Relaxed structures: Pm-3m Na3OCl(100) on Pm-3m SrZrO3(100)

4 cells of Na3OCl(100) on 5 of SrZrO3(100), with [001] along [012]; the film is strained by +4.4% and +4.4% in the plane and −1.5% along its normal. The learned potential PET-MAD placed the film on the substrate, for up to three pairs of terminations. DFT then relaxed up to 6 Å on each side of the interface, with the rest of the substrate held and the rest of the film rigid, and the same atoms of each slab alone.

The interface (20 Cl, 60 Na, 95 O, 25 Sr and 25 Zr atoms), relaxed in r2SCAN+rVV10:
225
Lattice="4.1398 8.2797 0 -8.2797 4.1398 0 0 0 53.76" pbc="T T F"
O -2.088 2.053 6.87
O -6.228 6.193 6.87
O -2.088 6.193 6.87
O 2.052 6.193 6.87
O -2.088 10.333 6.87
Sr -8.268 4.151 7.18
Sr -4.128 4.151 7.18
Sr 0.012 4.151 7.18
Sr -4.128 8.29 7.18
Sr 0.012 8.29 7.18
Zr -2.071 2.069 8.895
Zr -6.21 6.209 8.895
Zr -2.071 6.209 8.895
Zr 2.069 6.209 8.895
Zr -2.071 10.349 8.895
O -0.002 2.063 8.952
O -6.213 4.137 8.951
O -2.073 4.137 8.951
O 2.067 4.137 8.951
O -4.142 6.203 8.952
O -0.003 6.203 8.952
O -2.073 8.277 8.951
O 2.067 8.277 8.951
O -4.142 10.342 8.952
O -0.002 10.342 8.952
O -2.07 2.069 11.027
O -6.21 6.209 11.027
O -2.07 6.209 11.027
O 2.069 6.209 11.027
O -2.07 10.348 11.027
Sr -4.14 4.137 11.087
Sr 0 4.137 11.087
Sr -4.14 8.277 11.087
Sr 0 8.277 11.087
Sr -4.14 12.417 11.087
O -4.14 2.07 13.082
Zr -2.07 2.07 13.082
O 0 2.07 13.082
O -6.21 4.14 13.082
O -2.07 4.14 13.082
O 2.07 4.14 13.082
Zr -6.21 6.21 13.082
O -4.14 6.21 13.082
Zr -2.07 6.21 13.082
O 0 6.21 13.082
Zr 2.07 6.21 13.082
O -2.07 8.28 13.082
O 2.07 8.28 13.082
O -4.14 10.35 13.082
Zr -2.07 10.35 13.082
Sr 0 0 15.152
O -2.07 2.07 15.152
Sr -4.14 4.14 15.152
Sr 0 4.14 15.152
O -6.21 6.21 15.152
O -2.07 6.21 15.152
O 2.07 6.21 15.152
Sr -4.14 8.28 15.152
Sr 0 8.28 15.152
O -2.07 10.35 15.152
O -4.14 2.07 17.222
Zr -2.07 2.07 17.222
O 0 2.07 17.222
O -6.21 4.14 17.222
O -2.07 4.14 17.222
O 2.07 4.14 17.222
Zr -6.21 6.21 17.222
O -4.14 6.21 17.222
Zr -2.07 6.21 17.222
O 0 6.21 17.222
Zr 2.07 6.21 17.222
O -2.07 8.28 17.222
O 2.07 8.28 17.222
O -4.14 10.35 17.222
Zr -2.07 10.35 17.222
Sr 0 0 19.292
O -2.07 2.07 19.292
Sr -4.14 4.14 19.292
Sr 0 4.14 19.292
O -6.21 6.21 19.292
O -2.07 6.21 19.292
O 2.07 6.21 19.292
Sr -4.14 8.28 19.292
Sr 0 8.28 19.292
O -2.07 10.35 19.292
O 2.439 8.285 21.13
O -6.261 4.154 21.196
O 0.001 6.152 21.207
O 0.009 10.01 21.228
Zr -2.083 2.06 21.298
O -0.034 2.453 21.317
O -2.438 4.103 21.374
Zr -2.092 6.18 21.393
Zr -6.253 6.25 21.388
Zr 2.082 6.273 21.388
Zr -2.044 10.346 21.374
O -4.181 6.283 21.507
O -2.136 8.246 21.515
O -4.11 10.266 21.537
O -6.133 8.333 21.581
O -2.112 1.603 23.322
Sr 0.141 4.309 23.338
Sr -0.177 8.268 23.348
Sr -4.087 12.331 23.261
Sr -4.26 4.309 23.359
O -6.418 5.897 23.419
O -1.756 6.029 23.417
Sr -4.129 8.306 23.402
O -1.81 10.647 23.4
O 1.789 6.584 23.451
O 2.043 4.226 25.104
O -4.191 6.226 25.073
O -2.075 8.238 25.135
O -4.097 10.494 25.067
Zr -2.082 1.983 25.205
O -0.048 1.985 25.424
O -4.099 2.109 25.449
O -2.025 4.043 25.358
Zr -2.09 6.165 25.543
Zr -6.227 6.268 25.521
Zr -2.046 10.381 25.534
Zr 2.119 6.281 25.592
O -6.135 4.187 25.89
O 0.002 6.178 25.875
O 1.965 8.358 25.893
Na -0.032 4.004 26.587
Na -0.022 0.022 26.671
Na -3.978 4.054 26.654
Na -0.179 8.342 26.732
Na -3.842 8.266 26.858
O -2.799 5.96 27.446
O 2.861 6.28 27.535
O -6.499 6.873 27.515
O -1.945 9.755 27.454
Na -4.793 5.984 28.509
Na 1.932 4.678 28.593
Na -3.524 10.451 28.693
Na 2.388 7.542 29.398
Cl -2.075 2.04 29.496
Na 0.691 2.366 29.483
Na -2.365 5.228 29.485
Na -1.01 9.309 29.469
Cl -6.277 4.128 29.907
Cl 0.055 6.258 29.876
Cl -4.113 8.179 30.01
Na -0.02 0.991 31.709
Na -4.16 3.061 31.709
O 1.014 3.061 31.709
Na -1.055 4.096 31.709
O -3.125 5.131 31.709
Na 2.049 5.131 31.709
Na -5.195 6.166 31.709
Na -2.091 7.201 31.709
O 3.084 7.201 31.709
Na 1.014 8.236 31.709
O -1.055 9.271 31.709
Na -3.125 10.306 31.709
Cl -2.091 2.026 33.891
Na 1.014 3.061 33.891
Cl -6.23 4.096 33.891
Na -3.125 5.131 33.891
Cl -0.02 6.166 33.891
Na 3.084 7.201 33.891
Cl -4.16 8.236 33.891
Na -1.055 9.271 33.891
Na -0.02 0.991 36.073
Na -4.16 3.061 36.073
O 1.014 3.061 36.073
Na -1.055 4.096 36.073
O -3.125 5.131 36.073
Na 2.049 5.131 36.073
Na -5.195 6.166 36.073
Na -2.091 7.201 36.073
O 3.084 7.201 36.073
Na 1.014 8.236 36.073
O -1.055 9.271 36.073
Na -3.125 10.306 36.073
Cl -2.091 2.026 38.256
Na 1.014 3.061 38.256
Cl -6.23 4.096 38.256
Na -3.125 5.131 38.256
Cl -0.02 6.166 38.256
Na 3.084 7.201 38.256
Cl -4.16 8.236 38.256
Na -1.055 9.271 38.256
Na -0.02 0.991 40.438
Na -4.16 3.061 40.438
O 1.014 3.061 40.438
Na -1.055 4.096 40.438
O -3.125 5.131 40.438
Na 2.049 5.131 40.438
Na -5.195 6.166 40.438
Na -2.091 7.201 40.438
O 3.084 7.201 40.438
Na 1.014 8.236 40.438
O -1.055 9.271 40.438
Na -3.125 10.306 40.438
Cl -2.09 2.032 42.598
Na 1.009 3.054 42.62
Cl -6.23 4.102 42.598
Na -3.131 5.124 42.62
Cl -0.02 6.172 42.598
Na 3.079 7.194 42.62
Cl -4.16 8.242 42.598
Na -1.061 9.264 42.62
Na -0.027 0.994 44.778
Na -4.167 3.064 44.778
O 1.013 3.062 44.814
Na -1.05 4.101 44.782
O -3.126 5.132 44.814
Na 2.043 5.134 44.778
Na -5.19 6.171 44.782
Na -2.097 7.204 44.778
O 3.083 7.202 44.814
Na 1.02 8.241 44.782
O -1.057 9.272 44.814
Na -3.12 10.311 44.782
Cl -2.099 2.017 46.807
Cl -6.239 4.087 46.807
Cl -0.03 6.157 46.807
Cl -4.17 8.227 46.807
Na 1.017 3.062 46.959
Na -3.123 5.132 46.959
Na 3.087 7.202 46.959
Na -1.053 9.272 46.959

The strained slab of Pm-3m Na3OCl(100) alone (20 Cl, 60 Na and 20 O atoms), relaxed in r2SCAN+rVV10:
100
Lattice="4.1398 8.2797 0 -8.2797 4.1398 0 0 0 33.6" pbc="T T F"
Na -0.032 1.013 6.989
Na -4.172 3.083 6.989
O 1.002 3.082 7
Na -1.067 4.117 6.992
O -3.138 5.152 7
Na 2.038 5.153 6.989
Na -5.206 6.186 6.992
Na -2.102 7.223 6.989
O 3.072 7.222 7
Na 1.003 8.256 6.992
O -1.068 9.292 7
Na -3.136 10.326 6.992
Cl -2.103 2.05 9.123
Cl -6.242 4.12 9.123
Cl -0.033 6.19 9.123
Cl -4.173 8.26 9.123
Na 1.003 3.081 9.181
Na -3.137 5.151 9.181
Na 3.072 7.221 9.181
Na -1.067 9.291 9.181
Na -0.031 1.013 11.361
Na -4.171 3.083 11.361
O 1.003 3.083 11.361
Na -1.067 4.118 11.361
O -3.136 5.153 11.361
Na 2.038 5.153 11.361
Na -5.206 6.188 11.361
Na -2.102 7.223 11.361
O 3.073 7.223 11.361
Na 1.003 8.258 11.361
O -1.067 9.293 11.361
Na -3.136 10.328 11.361
Cl -2.101 2.048 13.543
Na 1.003 3.083 13.543
Cl -6.241 4.118 13.543
Na -3.136 5.153 13.543
Cl -0.032 6.188 13.543
Na 3.073 7.223 13.543
Cl -4.171 8.258 13.543
Na -1.067 9.293 13.543
Na -0.031 1.013 15.725
Na -4.171 3.083 15.725
O 1.003 3.083 15.725
Na -1.067 4.118 15.725
O -3.136 5.153 15.725
Na 2.038 5.153 15.725
Na -5.206 6.188 15.725
Na -2.102 7.223 15.725
O 3.073 7.223 15.725
Na 1.003 8.258 15.725
O -1.067 9.293 15.725
Na -3.136 10.328 15.725
Cl -2.101 2.048 17.908
Na 1.003 3.083 17.908
Cl -6.241 4.118 17.908
Na -3.136 5.153 17.908
Cl -0.032 6.188 17.908
Na 3.073 7.223 17.908
Cl -4.171 8.258 17.908
Na -1.067 9.293 17.908
Na -0.031 1.013 20.09
Na -4.171 3.083 20.09
O 1.003 3.083 20.09
Na -1.067 4.118 20.09
O -3.136 5.153 20.09
Na 2.038 5.153 20.09
Na -5.206 6.188 20.09
Na -2.102 7.223 20.09
O 3.073 7.223 20.09
Na 1.003 8.258 20.09
O -1.067 9.293 20.09
Na -3.136 10.328 20.09
Cl -2.101 2.054 22.25
Na 0.998 3.076 22.272
Cl -6.241 4.123 22.25
Na -3.142 5.146 22.272
Cl -0.031 6.194 22.25
Na 3.068 7.216 22.272
Cl -4.171 8.263 22.25
Na -1.072 9.285 22.272
Na -0.038 1.016 24.43
Na -4.178 3.086 24.43
Na -1.061 4.123 24.434
Na 2.032 5.156 24.43
Na -5.201 6.193 24.434
Na -2.108 7.225 24.43
Na 1.009 8.263 24.434
Na -3.131 10.333 24.434
O 1.002 3.084 24.466
O -3.137 5.154 24.466
O 3.072 7.224 24.466
O -1.068 9.294 24.466
Cl -2.111 2.039 26.459
Cl -6.25 4.109 26.459
Cl -0.041 6.179 26.459
Cl -4.18 8.249 26.459
Na 1.006 3.084 26.611
Na -3.134 5.154 26.611
Na 3.076 7.224 26.611
Na -1.064 9.294 26.611

The interface (20 Cl, 60 Na, 95 O, 25 Sr and 25 Zr atoms), relaxed in r2SCAN+rVV10:
225
Lattice="4.1398 8.2797 0 -8.2797 4.1398 0 0 0 53.76" pbc="T T F"
Zr -2.072 2.065 6.732
O 0.002 2.064 6.746
O -6.204 4.136 6.745
O -2.064 4.136 6.745
Zr -6.212 6.205 6.732
O -4.138 6.204 6.746
Zr -2.072 6.205 6.732
O 0.002 6.204 6.746
Zr 2.068 6.205 6.732
O -6.204 8.276 6.745
O -2.064 8.276 6.745
O 2.075 8.276 6.745
O -4.138 10.344 6.746
Zr -2.072 10.345 6.732
O 0.002 10.344 6.746
Sr -4.148 4.134 8.566
Sr -0.008 4.134 8.566
Sr -4.148 8.274 8.566
Sr -0.008 8.274 8.566
Sr 4.132 8.274 8.566
O -2.065 2.068 8.686
O -6.205 6.208 8.686
O -2.065 6.208 8.686
O 2.075 6.208 8.686
O -2.065 10.348 8.686
O -4.136 2.07 10.772
Zr -2.069 2.069 10.778
O 0.004 2.07 10.772
O -6.196 4.139 10.774
O -2.056 4.139 10.774
Zr -6.209 6.209 10.778
O -4.136 6.21 10.772
Zr -2.069 6.209 10.778
O 0.004 6.21 10.772
Zr 2.071 6.209 10.778
O -6.196 8.279 10.774
O -2.056 8.279 10.774
O 2.084 8.279 10.774
O -4.136 10.35 10.772
Zr -2.069 10.349 10.778
Sr 0 0 12.823
O -2.07 2.07 12.823
Sr -4.14 4.14 12.823
Sr 0 4.14 12.823
O -6.21 6.21 12.823
O -2.07 6.21 12.823
O 2.07 6.21 12.823
Sr -4.14 8.28 12.823
Sr 0 8.28 12.823
O -2.07 10.35 12.823
O -4.14 2.07 14.893
Zr -2.07 2.07 14.893
O 0 2.07 14.893
O -6.21 4.14 14.893
O -2.07 4.14 14.893
O 2.07 4.14 14.893
Zr -6.21 6.21 14.893
O -4.14 6.21 14.893
Zr -2.07 6.21 14.893
O 0 6.21 14.893
Zr 2.07 6.21 14.893
O -2.07 8.28 14.893
O 2.07 8.28 14.893
O -4.14 10.35 14.893
Zr -2.07 10.35 14.893
Sr 0 0 16.963
O -2.07 2.07 16.963
Sr -4.14 4.14 16.963
Sr 0 4.14 16.963
O -6.21 6.21 16.963
O -2.07 6.21 16.963
O 2.07 6.21 16.963
Sr -4.14 8.28 16.963
Sr 0 8.28 16.963
O -2.07 10.35 16.963
O -4.14 2.07 19.033
Zr -2.07 2.07 19.033
O 0 2.07 19.033
O -6.21 4.14 19.033
O -2.07 4.14 19.033
O 2.07 4.14 19.033
Zr -6.21 6.21 19.033
O -4.14 6.21 19.033
Zr -2.07 6.21 19.033
O 0 6.21 19.033
Zr 2.07 6.21 19.033
O -2.07 8.28 19.033
O 2.07 8.28 19.033
O -4.14 10.35 19.033
Zr -2.07 10.35 19.033
Sr 0.039 4.147 20.979
Sr -8.229 4.214 21.014
O -1.801 2.254 21.091
Sr -4.193 4.193 21.068
O -2.121 5.938 21.057
O 2.183 5.993 21.086
Sr 0.009 8.246 21.069
Sr -4.196 8.272 21.092
O -2.281 10.558 21.06
O -6.32 6.216 21.201
O -2 8.253 22.781
O 2.129 8.298 22.833
O -0.018 10.337 22.775
O 0.013 6.183 22.893
Zr -2.08 2.126 23.131
Zr -2.091 6.166 23.094
O -4.146 6.367 23.081
Zr -2.123 10.342 23.101
Zr 2.11 6.2 23.155
O -6.219 4.132 23.326
O -4.143 10.189 23.292
O -2.205 4.146 23.399
O 2.002 4.155 23.481
Zr -6.204 6.221 23.454
O -0.024 2.14 23.599
Sr -0.039 8.268 24.592
Sr 0.036 4.543 25.049
Sr -3.74 8.108 25.038
O -2.559 1.786 25.123
Sr -4.343 3.709 25.062
O -1.752 6.436 25.133
Sr 3.608 8.471 25.127
O -1.834 9.944 25.103
O 1.838 6.668 25.152
O -5.783 6.109 25.508
Na -2.909 1.854 27.33
Na -6.67 4.726 27.329
Na -5.767 7.833 27.299
Na -2.118 9.82 27.325
O -4.746 3.441 27.431
O 0.555 4.865 27.425
Na -1.294 6.503 27.355
Na 2.036 6.785 27.364
O -3.429 7.795 27.428
O -0.698 0.726 27.46
Na -4.014 5.602 27.464
Na -0.301 2.908 28.04
Cl 0.129 8.222 29.317
Na -0.997 0.536 29.636
Na -4.883 3.316 29.619
Na 0.777 5.261 29.624
Na -3.362 7.711 29.625
Cl -6.188 6.274 29.685
Cl -2.107 4.239 29.804
Cl -4.287 10.362 29.899
O -1.082 1.092 31.816
Na -3.152 2.127 31.816
O -5.222 3.162 31.816
Na -0.047 3.162 31.816
Na -7.292 4.197 31.816
Na -4.187 5.232 31.816
O 0.988 5.232 31.816
Na -1.082 6.267 31.816
O -3.152 7.302 31.816
Na 2.023 7.302 31.816
Na -5.222 8.337 31.816
Na -2.117 9.372 31.816
Na -1.082 1.092 33.998
Na -5.222 3.162 33.998
Cl -2.117 4.197 33.998
Na 0.988 5.232 33.998
Cl -6.257 6.267 33.998
Na -3.152 7.302 33.998
Cl -0.047 8.337 33.998
Cl -4.187 10.407 33.998
O -1.082 1.092 36.181
Na -3.152 2.127 36.181
O -5.222 3.162 36.181
Na -0.047 3.162 36.181
Na -7.292 4.197 36.181
Na -4.187 5.232 36.181
O 0.988 5.232 36.181
Na -1.082 6.267 36.181
O -3.152 7.302 36.181
Na 2.023 7.302 36.181
Na -5.222 8.337 36.181
Na -2.117 9.372 36.181
Na -1.082 1.092 38.363
Na -5.222 3.162 38.363
Cl -2.117 4.197 38.363
Na 0.988 5.232 38.363
Cl -6.257 6.267 38.363
Na -3.152 7.302 38.363
Cl -0.047 8.337 38.363
Cl -4.187 10.407 38.363
O -1.082 1.092 40.545
Na -3.152 2.127 40.545
O -5.222 3.162 40.545
Na -0.047 3.162 40.545
Na -7.292 4.197 40.545
Na -4.187 5.232 40.545
O 0.988 5.232 40.545
Na -1.082 6.267 40.545
O -3.152 7.302 40.545
Na 2.023 7.302 40.545
Na -5.222 8.337 40.545
Na -2.117 9.372 40.545
Na -1.087 1.085 42.727
Na -5.227 3.155 42.727
Cl -2.117 4.203 42.706
Na 0.982 5.225 42.727
Cl -6.256 6.273 42.706
Na -3.157 7.295 42.727
Cl -0.047 8.342 42.706
Cl -4.186 10.412 42.706
O -1.083 1.093 44.921
Na -3.146 2.132 44.889
O -5.223 3.163 44.921
Na -0.054 3.165 44.886
Na -7.286 4.202 44.889
Na -4.194 5.235 44.886
O 0.987 5.233 44.921
Na -1.076 6.272 44.889
O -3.153 7.303 44.921
Na 2.016 7.304 44.886
Na -5.216 8.342 44.889
Na -2.124 9.374 44.886
Cl -2.126 4.188 46.914
Cl -6.266 6.258 46.914
Cl -0.056 8.328 46.914
Cl -4.196 10.398 46.914
Na -1.079 1.093 47.066
Na -5.219 3.163 47.066
Na 0.991 5.233 47.066
Na -3.149 7.303 47.066

The interface (20 Cl, 60 Na, 95 O, 25 Sr and 25 Zr atoms), relaxed in r2SCAN+rVV10:
225
Lattice="4.1398 8.2797 0 -8.2797 4.1398 0 0 0 53.76" pbc="T T F"
Zr -2.072 2.065 6.764
O 0.002 2.064 6.778
O -6.204 4.136 6.777
O -2.064 4.136 6.777
Zr -6.212 6.205 6.764
O -4.138 6.204 6.778
Zr -2.072 6.205 6.764
O 0.002 6.204 6.778
Zr 2.068 6.205 6.764
O -6.204 8.276 6.777
O -2.064 8.276 6.777
O 2.075 8.276 6.777
O -4.138 10.344 6.778
Zr -2.072 10.345 6.764
O 0.002 10.344 6.778
Sr -4.148 4.134 8.598
Sr -0.008 4.134 8.598
Sr -4.148 8.274 8.598
Sr -0.008 8.274 8.598
Sr 4.132 8.274 8.598
O -2.065 2.068 8.718
O -6.205 6.208 8.718
O -2.065 6.208 8.718
O 2.075 6.208 8.718
O -2.065 10.348 8.718
O -4.136 2.07 10.804
Zr -2.069 2.069 10.81
O 0.004 2.07 10.804
O -6.196 4.139 10.806
O -2.056 4.139 10.806
Zr -6.209 6.209 10.81
O -4.136 6.21 10.804
Zr -2.069 6.209 10.81
O 0.004 6.21 10.804
Zr 2.071 6.209 10.81
O -6.196 8.279 10.806
O -2.056 8.279 10.806
O 2.084 8.279 10.806
O -4.136 10.35 10.804
Zr -2.069 10.349 10.81
Sr 0 0 12.855
O -2.07 2.07 12.855
Sr -4.14 4.14 12.855
Sr 0 4.14 12.855
O -6.21 6.21 12.855
O -2.07 6.21 12.855
O 2.07 6.21 12.855
Sr -4.14 8.28 12.855
Sr 0 8.28 12.855
O -2.07 10.35 12.855
O -4.14 2.07 14.925
Zr -2.07 2.07 14.925
O 0 2.07 14.925
O -6.21 4.14 14.925
O -2.07 4.14 14.925
O 2.07 4.14 14.925
Zr -6.21 6.21 14.925
O -4.14 6.21 14.925
Zr -2.07 6.21 14.925
O 0 6.21 14.925
Zr 2.07 6.21 14.925
O -2.07 8.28 14.925
O 2.07 8.28 14.925
O -4.14 10.35 14.925
Zr -2.07 10.35 14.925
Sr 0 0 16.995
O -2.07 2.07 16.995
Sr -4.14 4.14 16.995
Sr 0 4.14 16.995
O -6.21 6.21 16.995
O -2.07 6.21 16.995
O 2.07 6.21 16.995
Sr -4.14 8.28 16.995
Sr 0 8.28 16.995
O -2.07 10.35 16.995
O -4.14 2.07 19.065
Zr -2.07 2.07 19.065
O 0 2.07 19.065
O -6.21 4.14 19.065
O -2.07 4.14 19.065
O 2.07 4.14 19.065
Zr -6.21 6.21 19.065
O -4.14 6.21 19.065
Zr -2.07 6.21 19.065
O 0 6.21 19.065
Zr 2.07 6.21 19.065
O -2.07 8.28 19.065
O 2.07 8.28 19.065
O -4.14 10.35 19.065
Zr -2.07 10.35 19.065
Sr -0.048 4.108 21.037
Sr -4.246 4.152 21.025
Sr 4.12 8.279 20.985
O -1.842 1.997 21.124
O -6.391 5.995 21.148
O -1.835 6.138 21.125
O 1.982 6.386 21.141
Sr 0.042 8.228 21.053
Sr -4.095 8.345 21.128
O -2.164 10.539 21.094
O -4.139 2.254 22.756
O 1.88 4.154 22.867
O -4.132 6.215 22.889
O -1.886 8.253 22.998
O -4.079 10.173 22.995
Zr -2.087 2.07 23.216
O -1.837 4.13 23.176
Zr -6.2 6.247 23.244
Zr -2.028 6.183 23.219
Zr 2.12 6.184 23.242
Zr -2.01 10.342 23.18
O 2.078 8.264 23.28
O -0.012 1.988 23.567
O -6.234 4.146 23.563
O 0.055 6.227 23.624
Sr -4.09 4.104 24.94
Sr 0.097 4.089 24.993
Sr -3.989 8.284 24.969
Sr 0.045 8.325 24.989
Sr -4.153 12.383 25
O -2.746 2.09 25.116
O -2.512 6.117 25.207
O 2.659 6.177 25.244
O -6.001 6.805 25.195
O -1.897 9.978 25.207
Cl -0.619 2.012 27.308
Na -2.501 5.795 27.429
Na -1.384 9.887 27.437
Na 2.95 6.33 27.5
Cl 0.216 6.374 27.492
Na -6.216 6.857 27.451
Cl -5.382 4.294 27.653
Cl -3.673 8.282 27.941
Na 1.562 8.436 29.243
Na -0.399 4.084 29.305
Na -7.625 5.039 29.4
Na -3.605 3.216 29.49
O 3.532 7.179 29.529
O -0.523 9.445 29.5
O -2.451 5.19 29.575
O -6.611 7.223 29.635
Na -1.395 7.291 29.681
Na -4.527 6.226 29.868
Na -2.683 10.311 29.936
Na -5.66 9.224 30.059
Na 3.454 7.501 31.745
Na -0.337 9.335 31.735
Cl -1.529 2.044 31.816
Na 1.355 2.877 31.776
Cl -5.794 4.168 31.759
Na -2.314 5.11 31.759
Cl 0.523 6.309 31.833
Cl -3.502 8.278 31.832
Na -3.604 3.117 33.951
Na -0.499 4.152 33.951
Na -7.744 5.187 33.951
O -2.569 5.187 33.951
Na -4.639 6.221 33.951
O -6.709 7.256 33.951
Na -1.534 7.257 33.951
Na 1.571 8.291 33.951
Na -5.674 9.326 33.951
O -0.499 9.326 33.951
Na -2.569 10.361 33.951
O -4.639 11.396 33.951
Cl -1.534 2.082 36.134
Cl -5.674 4.152 36.134
Na -2.569 5.187 36.134
Cl 0.536 6.221 36.134
Na -6.709 7.256 36.134
Cl -3.604 8.291 36.134
Na -0.499 9.326 36.134
Na -4.639 11.396 36.134
Na -3.604 3.117 38.316
Na -0.499 4.152 38.316
Na -7.744 5.187 38.316
O -2.569 5.187 38.316
Na -4.639 6.221 38.316
O -6.709 7.256 38.316
Na -1.534 7.257 38.316
Na 1.571 8.291 38.316
Na -5.674 9.326 38.316
O -0.499 9.326 38.316
Na -2.569 10.361 38.316
O -4.639 11.396 38.316
Cl -1.534 2.082 40.498
Cl -5.674 4.152 40.498
Na -2.569 5.187 40.498
Cl 0.536 6.221 40.498
Na -6.709 7.256 40.498
Cl -3.604 8.291 40.498
Na -0.499 9.326 40.498
Na -4.639 11.396 40.498
Na -3.604 3.117 42.681
Na -0.499 4.152 42.681
Na -7.744 5.187 42.681
O -2.569 5.187 42.681
Na -4.639 6.221 42.681
O -6.709 7.256 42.681
Na -1.534 7.257 42.681
Na 1.571 8.291 42.681
Na -5.674 9.326 42.681
O -0.499 9.326 42.681
Na -2.569 10.361 42.681
O -4.639 11.396 42.681
Cl -1.539 2.087 44.917
Cl -5.679 4.157 44.917
Na -2.577 5.18 44.861
Cl 0.531 6.227 44.917
Na -6.717 7.25 44.861
Cl -3.609 8.297 44.917
Na -0.507 9.319 44.861
Na -4.647 11.389 44.861
Na -0.499 4.151 47.049
O -2.572 5.184 47.04
Na -4.639 6.221 47.049
O -6.712 7.254 47.04
Na 1.571 8.291 47.049
O -0.502 9.324 47.04
Na -2.569 10.361 47.049
O -4.642 11.394 47.04
Na -3.603 3.111 47.053
Na -7.743 5.18 47.053
Na -1.533 7.25 47.053
Na -5.673 9.32 47.053

The strained slab of Pm-3m Na3OCl(100) alone (20 Cl, 60 Na and 20 O atoms), relaxed in r2SCAN+rVV10:
100
Lattice="4.1398 8.2797 0 -8.2797 4.1398 0 0 0 33.6" pbc="T T F"
Na -2.972 5.416 7.019
Na -6.325 7.013 7.023
Na 3.262 7.482 7.017
Na -0.081 9.093 7.017
Cl -1.628 1.895 7.15
Cl -5.578 4.32 7.164
Cl 0.65 6.402 7.155
Cl -3.725 8.103 7.158
Na -0.511 4.12 8.888
Na -2.575 10.336 8.889
Na -3.614 3.116 9.104
O 1.555 3.109 9.129
O -2.559 5.181 9.122
Na -5.682 9.319 9.085
O -0.505 9.317 9.121
O -4.623 11.383 9.126
Na -7.736 5.169 9.213
Na -1.52 7.241 9.193
Na -4.635 6.224 9.428
Na 1.575 8.279 9.432
Cl -1.524 2.138 11.339
Na 1.403 3.259 11.306
Cl -5.649 4.095 11.35
Na -2.414 5.027 11.306
Cl -3.596 8.348 11.344
Na -0.665 9.456 11.305
Na -4.479 11.225 11.307
Cl 0.546 6.172 11.357
Na -3.598 3.113 13.481
Na -0.493 4.148 13.481
Na -7.738 5.183 13.481
O -2.563 5.183 13.481
Na -4.633 6.218 13.481
O -6.703 7.253 13.481
Na -1.528 7.253 13.481
Na 1.577 8.288 13.481
Na -5.668 9.323 13.481
O -0.493 9.323 13.481
Na -2.563 10.358 13.481
O -4.633 11.393 13.481
Cl -1.528 2.078 15.664
Cl -5.668 4.148 15.664
Na -2.563 5.183 15.664
Cl 0.542 6.218 15.664
Na -6.703 7.253 15.664
Cl -3.598 8.288 15.664
Na -0.493 9.323 15.664
Na -4.633 11.393 15.664
Na -3.598 3.113 17.846
Na -0.493 4.148 17.846
Na -7.738 5.183 17.846
O -2.563 5.183 17.846
Na -4.633 6.218 17.846
O -6.703 7.253 17.846
Na -1.528 7.253 17.846
Na 1.577 8.288 17.846
Na -5.668 9.323 17.846
O -0.493 9.323 17.846
Na -2.563 10.358 17.846
O -4.633 11.393 17.846
Cl -1.528 2.078 20.028
Cl -5.668 4.148 20.028
Na -2.563 5.183 20.028
Cl 0.542 6.218 20.028
Na -6.703 7.253 20.028
Cl -3.598 8.288 20.028
Na -0.493 9.323 20.028
Na -4.633 11.393 20.028
Na -3.598 3.113 22.211
Na -0.493 4.148 22.211
Na -7.738 5.183 22.211
O -2.563 5.183 22.211
Na -4.633 6.218 22.211
O -6.703 7.253 22.211
Na -1.528 7.253 22.211
Na 1.577 8.288 22.211
Na -5.668 9.323 22.211
O -0.493 9.323 22.211
Na -2.563 10.358 22.211
O -4.633 11.393 22.211
Cl -1.533 2.083 24.447
Cl -5.673 4.153 24.447
Na -2.571 5.176 24.391
Cl 0.537 6.223 24.447
Na -6.711 7.246 24.391
Cl -3.603 8.293 24.447
Na -0.501 9.316 24.391
Na -4.641 11.386 24.391
Na -3.597 3.107 26.583
Na -0.493 4.148 26.578
Na -7.737 5.177 26.583
O -2.566 5.18 26.57
Na -4.633 6.218 26.578
Na -1.527 7.247 26.583
O -6.706 7.25 26.57
Na 1.576 8.287 26.578
Na -5.667 9.317 26.583
O -0.497 9.32 26.57
Na -2.563 10.357 26.578
O -4.636 11.39 26.57
